Relaxed surfaces of FeMn4Cr5H10 (P4/m)

Miller indices refer to the conventional cell with roughly a = 6.1 Å, c = 3.8 Å. A slab's termination, or an adsorbate's site, needn't be the most stable one. Unless it was free, the lattice is the bulk crystal's, which may come from another functional.

A (310) slab (30 Cr, 6 Fe, 60 H and 24 Mn atoms), relaxed in r2SCAN:
120
Lattice="3.7765 0 0 0 19.6703 0 0 0 23.8261" pbc="T T F"
H 1.888 0.028 6.26
H 1.888 7.779 6.306
H 0 2.061 6.409
H 0 5.772 6.371
H 0 10.13 6.38
H 0 17.702 6.421
H 0 13.492 6.475
H 1.888 15.574 6.493
Mn 0 -0.001 6.917
Mn 0 7.719 6.933
Cr 1.888 9.719 6.996
Cr 1.888 1.813 7.095
Mn 0 3.913 7.114
H 1.888 3.921 7.137
Fe 0 11.783 7.126
H 1.888 11.79 7.061
Cr 1.888 13.761 7.105
Mn 0 15.793 7.069
Cr 1.888 17.827 7.085
Cr 1.888 5.963 7.153
H 0 11.8 8.949
Cr 1.888 11.753 8.92
Cr 1.888 3.896 8.988
Mn 0 9.783 9.05
Mn 0 13.796 9.013
H 1.888 13.951 9.043
Cr 1.888 15.781 9.022
Mn 0 1.955 9.122
H 1.888 2.094 9.109
H 0 4.067 9.057
H 1.888 5.731 9.056
Fe 0 5.879 9.061
Cr 1.888 7.846 9.06
H 1.888 9.832 9.085
H 0 15.791 9.056
H 1.888 17.6 9.076
Mn 0 17.747 9.096
Cr 1.888 0.004 9.153
H 0 7.633 9.196
H 0 19.657 9.296
Cr 1.888 5.88 10.946
Cr 1.888 9.851 10.934
H 1.888 11.677 10.894
Mn 0 11.788 10.925
H 0 13.762 10.923
Cr 1.888 13.776 10.935
Mn 0 15.75 10.93
H 1.888 15.77 10.937
Fe 0 0.007 11.033
H 1.888 0.122 11.047
H 0 1.854 11.02
Cr 1.888 1.988 11.015
H 1.888 3.826 10.959
Mn 0 3.928 10.954
H 0 5.961 10.983
Mn 0 7.875 10.963
H 1.888 8.018 10.982
H 0 9.768 10.964
Cr 1.888 17.688 10.968
H 0 17.852 10.984
H 1.888 5.745 12.844
H 0 7.803 12.844
Cr 1.888 11.776 12.812
H 0 11.91 12.807
H 1.888 13.642 12.779
Fe 0 13.757 12.792
H 0 15.582 12.842
H 0 0.001 12.903
Mn 0 1.975 12.901
H 1.888 2.086 12.932
Cr 1.888 3.912 12.893
H 0 3.995 12.862
Mn 0 5.888 12.864
Cr 1.888 7.883 12.881
Mn 0 9.835 12.873
H 1.888 9.938 12.868
Cr 1.888 15.746 12.857
Mn 0 17.684 12.895
H 1.888 17.663 12.888
Cr 1.888 19.658 12.89
H 0 13.777 14.529
H 0 6.13 14.631
H 1.888 3.931 14.742
H 1.888 11.67 14.718
Mn 0 11.809 14.704
Cr 1.888 13.76 14.673
Mn 0 15.687 14.729
H 1.888 15.833 14.749
Mn 0 3.98 14.777
Cr 1.888 5.917 14.767
Fe 0 7.884 14.766
H 1.888 8.033 14.771
H 0 9.697 14.77
Cr 1.888 9.868 14.839
H 0 17.642 14.769
Cr 1.888 17.653 14.803
H 1.888 19.483 14.782
Mn 0 19.637 14.812
H 0 1.963 14.876
Cr 1.888 2.01 14.907
Cr 1.888 0.001 16.72
Fe 0 1.979 16.7
Cr 1.888 7.801 16.674
H 1.888 9.844 16.689
Mn 0 9.851 16.713
Cr 1.888 11.951 16.731
Cr 1.888 15.608 16.741
H 1.888 1.973 16.766
Cr 1.888 4.044 16.829
Mn 0 17.641 16.756
Mn 0 6.045 16.893
Mn 0 13.765 16.908
H 1.888 17.857 17.332
H 0 0.268 17.35
H 0 3.635 17.445
H 0 11.703 17.417
H 0 15.732 17.406
H 1.888 5.984 17.521
H 0 7.992 17.456
H 1.888 13.736 17.566

A (210) slab (40 Cr, 8 Fe, 80 H and 32 Mn atoms, net moment 1 μB), relaxed in r2SCAN:
160
Lattice="3.7765 0 0 0 27.7957 0 0 0 25.5247" pbc="T T F"
H 0 17.783 6.555
H 1.888 15.864 6.777
Mn 0 19.63 7.104
H 1.888 19.95 7.071
H 0 27.506 7.088
H 0 13.967 7.203
Mn 0 15.981 7.416
Cr 1.888 17.745 7.386
H 1.888 25.679 7.437
H 1.888 11.901 7.577
Cr 1.888 27.738 7.722
H 0 9.865 7.829
Cr 1.888 14.195 7.846
H 0 23.659 7.85
Mn 0 12.195 8.104
Mn 0 25.974 8.108
H 0 6.549 8.222
H 1.888 4.26 8.434
Cr 1.888 10.201 8.43
Cr 1.888 24.072 8.431
H 1.888 21.968 8.639
Fe 0 8.277 8.737
H 1.888 8.268 8.678
Fe 0 22.097 8.72
H 0 2.32 8.838
Cr 1.888 20.145 8.841
Cr 1.888 6.217 8.895
H 0 20.271 8.899
Mn 0 4.272 9.097
Mn 0 18.237 9.336
H 1.888 18.39 9.294
Cr 1.888 2.511 9.5
Cr 1.888 16.323 9.635
H 1.888 0.413 9.779
Mn 0 0.59 9.762
H 1.888 14.282 9.838
Mn 0 14.426 9.835
H 0 16.333 9.769
Cr 1.888 12.474 10.034
H 0 12.488 10.065
H 0 26.372 10.078
Cr 1.888 26.379 10.065
Mn 0 10.522 10.305
H 1.888 10.654 10.316
Mn 0 24.419 10.321
H 1.888 24.52 10.328
Cr 1.888 8.5 10.526
Cr 1.888 22.412 10.498
H 0 22.454 10.511
H 0 8.552 10.556
H 1.888 20.4 10.832
Mn 0 20.475 10.839
Mn 0 6.57 10.923
H 1.888 6.64 10.951
Cr 1.888 4.677 11.205
H 0 18.423 11.21
Cr 1.888 18.559 11.182
H 1.888 2.627 11.447
Fe 0 2.749 11.446
H 0 4.483 11.354
Fe 0 16.603 11.484
H 1.888 16.684 11.486
Cr 1.888 0.795 11.662
H 0 0.921 11.669
Cr 1.888 14.639 11.693
H 0 14.781 11.689
Mn 0 12.72 11.923
H 1.888 12.749 11.927
Mn 0 26.639 11.932
H 1.888 26.759 11.933
H 0 10.75 12.193
Cr 1.888 10.775 12.206
H 0 24.682 12.194
Cr 1.888 24.665 12.219
H 1.888 8.694 12.474
Mn 0 8.809 12.484
H 1.888 22.587 12.45
Mn 0 22.707 12.473
H 0 20.759 12.727
H 0 6.86 12.816
Cr 1.888 6.893 12.788
Cr 1.888 20.77 12.755
Mn 0 18.824 13.04
Mn 0 4.95 13.106
H 1.888 5.094 13.116
H 1.888 18.954 13.056
H 0 2.997 13.329
Cr 1.888 2.957 13.31
H 0 16.879 13.334
Cr 1.888 16.859 13.314
Mn 0 1.009 13.578
H 1.888 0.985 13.557
Mn 0 14.911 13.596
H 1.888 14.887 13.59
H 0 12.85 13.831
Cr 1.888 12.996 13.827
H 0 26.686 13.834
Cr 1.888 26.867 13.848
Fe 0 11.034 14.04
H 1.888 10.973 14.033
H 1.888 24.801 14.091
Fe 0 24.911 14.063
Cr 1.888 9.086 14.348
H 0 9.218 14.323
Cr 1.888 22.953 14.332
H 0 23.138 14.293
Mn 0 21.054 14.602
H 1.888 21.152 14.571
Mn 0 7.171 14.696
H 1.888 7.214 14.722
H 0 5.192 14.986
Cr 1.888 5.219 15.011
H 0 19.084 14.974
Cr 1.888 19.115 15.004
Mn 0 3.215 15.208
H 1.888 3.239 15.188
H 1.888 16.973 15.208
Mn 0 17.108 15.217
H 0 1.263 15.448
Cr 1.888 1.269 15.473
H 0 15.148 15.453
Cr 1.888 15.16 15.484
Mn 0 13.21 15.685
H 1.888 13.359 15.682
H 1.888 27.188 15.742
H 0 11.301 15.758
Mn 0 27.034 15.774
Cr 1.888 11.313 15.888
Cr 1.888 25.16 15.994
H 1.888 9.245 16.238
Mn 0 9.401 16.194
Mn 0 23.322 16.285
H 0 7.365 16.639
Cr 1.888 21.343 16.606
Cr 1.888 7.486 16.695
H 0 25.271 16.655
Fe 0 5.533 16.805
Fe 0 19.35 16.796
H 1.888 5.657 16.877
H 1.888 19.348 16.864
H 1.888 23.343 16.905
Cr 1.888 3.556 17.096
Cr 1.888 17.419 17.106
H 0 21.096 17.293
Mn 0 1.682 17.436
Mn 0 15.43 17.417
H 0 3.958 17.681
Cr 1.888 13.442 17.674
H 0 17.761 17.704
Cr 1.888 27.709 17.812
H 1.888 15.708 17.96
H 1.888 1.973 18.107
Cr 1.888 9.889 18.134
Mn 0 11.653 18.099
H 0 13.658 18.319
H 0 0.14 18.439
Mn 0 8.013 18.428
H 1.888 7.699 18.46
H 1.888 11.764 18.738
H 0 9.861 18.967

A (100) slab (20 Cr, 4 Fe, 40 H and 16 Mn atoms, net moment 3.1 μB), relaxed in r2SCAN with the first 28 atoms held:
80
Lattice="3.7765 0 0 0 12.0311 0 0 0 26.7246" pbc="T T F"
H 0 1.501 11.464
Cr 1.888 1.487 11.477
H 0 7.516 11.464
Cr 1.888 7.502 11.477
Mn 0 3.328 12.108
Mn 0 9.344 12.108
H 1.888 3.295 12.161
H 1.888 9.311 12.161
H 0 5.121 12.637
H 0 11.137 12.637
Cr 1.888 5.087 12.722
Cr 1.888 11.103 12.722
Mn 0 0.881 13.338
Mn 0 6.896 13.338
H 1.888 0.858 13.387
H 1.888 6.874 13.387
H 0 2.671 13.961
Cr 1.888 2.671 13.961
H 0 8.686 13.961
Cr 1.888 8.686 13.961
H 1.888 4.483 14.535
H 1.888 10.499 14.535
Mn 0 4.461 14.584
Mn 0 10.477 14.584
Cr 1.888 0.254 15.2
Cr 1.888 6.27 15.2
H 0 0.22 15.285
H 0 6.236 15.285
H 0 8.857 6.833
H 0 3.422 7.104
Mn 0 6.981 7.213
H 1.888 6.998 7.213
H 1.888 10.926 7.59
Cr 1.888 2.72 7.728
Cr 1.888 8.938 7.733
H 1.888 4.764 8.322
H 0 0.722 8.367
Mn 0 4.637 8.415
Mn 0 10.718 8.378
Cr 1.888 6.456 8.904
Cr 1.888 0.399 9.026
H 0 6.39 9.171
Mn 0 2.147 9.601
Mn 0 8.215 9.598
H 1.888 2.161 9.702
H 1.888 8.158 9.661
H 0 3.912 10.248
Cr 1.888 4.001 10.194
H 0 10.007 10.313
Cr 1.888 10.034 10.254
H 1.888 5.796 10.727
Fe 0 5.754 10.842
Fe 0 11.753 10.883
H 1.888 11.741 10.957
H 1.888 2.053 15.746
H 1.888 8.073 15.703
Mn 0 2.022 15.837
Mn 0 8.018 15.815
Cr 1.888 9.866 16.44
H 0 3.868 16.469
Cr 1.888 3.866 16.485
H 0 9.849 16.457
H 1.888 5.692 16.945
H 1.888 11.652 16.953
Fe 0 5.641 17.08
Fe 0 11.597 17.077
H 0 1.294 17.601
Cr 1.888 7.399 17.65
Cr 1.888 1.277 17.768
H 0 7.227 18.099
Mn 0 9.091 18.333
Mn 0 3.164 18.36
Cr 1.888 5.085 18.938
H 1.888 8.823 18.925
Cr 1.888 10.821 18.92
H 1.888 2.574 19.026
H 0 10.467 19.538
Mn 0 0.61 19.622
H 0 4.487 19.594
H 1.888 0.034 20.272

A (111) slab (40 Cr, 8 Fe, 80 H and 32 Mn atoms), relaxed in r2SCAN with the first 64 atoms held:
160
Lattice="8.7315 0 0 -0.2569 11.4008 0 0 0 25.2947" pbc="T T F"
Cr 0.128 0.554 10.527
H 4.494 0.554 10.527
H 0 6.255 10.527
Cr 4.366 6.255 10.527
Mn 0.947 3.086 10.809
H 5.314 3.064 10.828
H 0.819 8.765 10.828
Mn 5.184 8.787 10.809
Cr 1.784 5.624 11.085
H 6.083 5.637 11.073
H 1.589 11.338 11.073
Cr 6.022 11.324 11.085
H 2.794 2.41 11.407
Mn 7.082 2.434 11.386
Mn 2.587 8.134 11.386
H 7.032 8.11 11.407
H 3.497 4.988 11.647
Cr 7.931 4.997 11.64
Cr 3.437 10.697 11.64
H 7.734 10.689 11.647
H 0.128 1.805 11.942
Fe 4.494 1.805 11.942
Fe 0 7.506 11.942
H 4.366 7.506 11.942
H 0.998 4.323 12.236
Cr 5.295 4.315 12.243
Cr 0.801 10.015 12.243
H 5.235 10.023 12.236
Mn 1.907 1.177 12.497
H 6.194 1.201 12.476
H 1.7 6.901 12.476
Mn 6.144 6.878 12.497
Cr 2.71 3.688 12.798
H 7.143 3.674 12.81
H 2.649 9.374 12.81
Cr 6.947 9.388 12.798
H 3.675 0.547 13.055
Mn 8.041 0.525 13.074
Mn 3.547 6.225 13.074
H 7.912 6.247 13.055
Cr 0.128 3.056 13.356
H 4.494 3.056 13.356
H 0 8.757 13.356
Cr 4.366 8.757 13.356
Mn 0.947 5.588 13.638
Mn 5.184 11.289 13.638
H 5.314 5.566 13.657
H 0.819 11.267 13.657
H 1.846 2.439 13.902
Cr 6.278 2.425 13.914
Cr 1.784 8.126 13.914
H 6.083 8.139 13.902
H 2.794 4.912 14.236
Mn 7.082 4.935 14.215
Mn 2.587 10.636 14.215
H 7.032 10.612 14.236
Cr 3.694 1.798 14.469
H 7.991 1.79 14.476
H 3.497 7.49 14.476
Cr 7.931 7.499 14.469
H 0.128 4.307 14.77
Fe 4.494 4.307 14.77
Fe 0 10.008 14.77
H 4.366 10.008 14.77
H 5.383 3.743 6.199
H 0.888 9.443 6.199
H 2.693 4.348 7.111
H 6.93 10.048 7.111
Cr 6.817 4.112 7.181
Cr 2.323 9.812 7.181
Mn 3.546 1.08 7.27
Mn 7.784 6.781 7.27
H 7.965 1.236 7.453
H 3.471 6.937 7.453
Cr 4.395 3.686 7.653
Cr -0.1 9.386 7.653
H 0.019 3.868 7.759
H 4.256 9.568 7.759
Mn 1.004 0.534 7.914
Mn 5.241 6.235 7.914
H 5.229 0.359 8
H 0.735 6.059 8
Cr 1.845 3.087 8.102
Cr 6.083 8.787 8.102
Mn 2.595 5.66 8.39
Mn 6.833 11.361 8.39
H 7.21 5.489 8.661
H 2.716 11.189 8.661
Cr 8.026 2.453 8.773
Cr 3.531 8.154 8.773
H 3.583 2.481 8.918
H 7.821 8.181 8.918
Fe 0.033 4.991 9.013
Fe 4.27 10.692 9.013
H 4.379 5.016 9.17
H -0.115 10.716 9.17
Cr 5.363 1.866 9.265
Cr 0.869 7.566 9.265
H 0.987 1.785 9.398
H 5.225 7.485 9.398
H 1.565 4.464 9.592
H 5.802 10.164 9.592
Mn 6.174 4.363 9.735
Mn 1.68 10.063 9.735
Cr 2.72 1.176 9.976
H 7.199 1.155 9.996
H 2.705 6.855 9.996
Cr 6.957 6.877 9.976
H 8.036 3.829 10.116
H 3.542 9.529 10.116
Mn 3.551 3.745 10.269
Mn 7.788 9.445 10.269
Cr 1.088 1.109 15.039
Cr 5.325 6.809 15.039
H 5.571 1.109 15.105
H 1.077 6.809 15.105
Mn 1.905 3.682 15.321
H 6.164 3.684 15.302
H 1.67 9.384 15.302
Mn 6.143 9.382 15.321
H 2.852 0.452 15.626
Cr 7.224 0.513 15.626
Cr 2.729 6.213 15.626
H 7.089 6.152 15.626
H 3.748 3.093 15.883
H 7.986 8.794 15.883
Mn 7.957 2.974 16.012
Mn 3.463 8.674 16.012
H 4.384 5.644 16.145
H -0.111 11.344 16.145
Cr 0.137 5.598 16.293
Cr 4.375 11.298 16.293
H 1.034 2.316 16.448
H 5.271 8.017 16.448
Mn 5.361 2.391 16.473
Mn 0.867 8.091 16.473
H 1.873 4.969 16.73
H 6.111 10.669 16.73
Cr 6.264 4.887 16.812
Cr 1.77 10.588 16.812
Mn 2.832 1.75 17.224
Mn 7.07 7.45 17.224
H 8.021 4.377 17.318
H 3.527 10.077 17.318
Cr 3.637 4.385 17.353
Cr 7.874 10.086 17.353
Fe 0.292 1.137 17.528
Fe 4.529 6.838 17.529
H 4.727 1.188 17.587
H 0.233 6.888 17.587
H 5.374 3.618 17.76
H 0.88 9.318 17.76
Cr 1.046 3.622 17.969
Cr 5.283 9.322 17.969
H 1.793 0.476 18.099
Mn 6.621 0.771 18.122
H 6.03 6.176 18.099
Mn 2.127 6.472 18.122
H 0.217 2.186 18.809
H 4.455 7.886 18.809
